Relaxed crystal structures

Ti5Cu (Fd-3m), relaxed in LDA:
{"group": "Fd-3m", "origin": 2, "cell": {"a": 11.388}, "sites": [["Ti", "48f", 0.3092, 0.125, 0.125], ["Ti", "32e", 0.2882, 0.2882, 0.2882], ["Cu", "16d", 0.5, 0.5, 0.5]]}

Ti5Sn (P-3m1), relaxed in LDA:
{"group": "P-3m1", "cell": {"a": 4.543, "c": 5.579}, "sites": [["Sn", "1a", 0, 0, 0], ["Ti", "1b", 0, 0, 0.5], ["Ti", "2d", "1/3", "2/3", 0.1752], ["Ti", "2d", "1/3", "2/3", 0.646]]}

Ti5W (Cmmm), relaxed in r2SCAN:
{"group": "Cmmm", "cell": {"a": 4.642, "b": 9.815, "c": 4.477}, "sites": [["Ti", "2a", 0, 0, 0], ["Ti", "4i", 0, 0.3453, 0], ["Ti", "4j", 0, 0.1625, 0.5], ["W", "2c", 0.5, 0, 0.5]]}

Ti5W (C2/m), relaxed in LDA:
{"group": "C2/m", "cell": {"a": 8.914, "b": 8.978, "c": 5.119, "beta": 113.32}, "sites": [["Ti", "4i", 0.0583, 0, 0.3006], ["Ti", "4i", 0.27, 0, 0.0657], ["Ti", "4i", 0.4094, 0, 0.6699], ["Ti", "8j", 0.1693, 0.2355, 0.6821], ["W", "4g", 0, 0.254, 0]]}
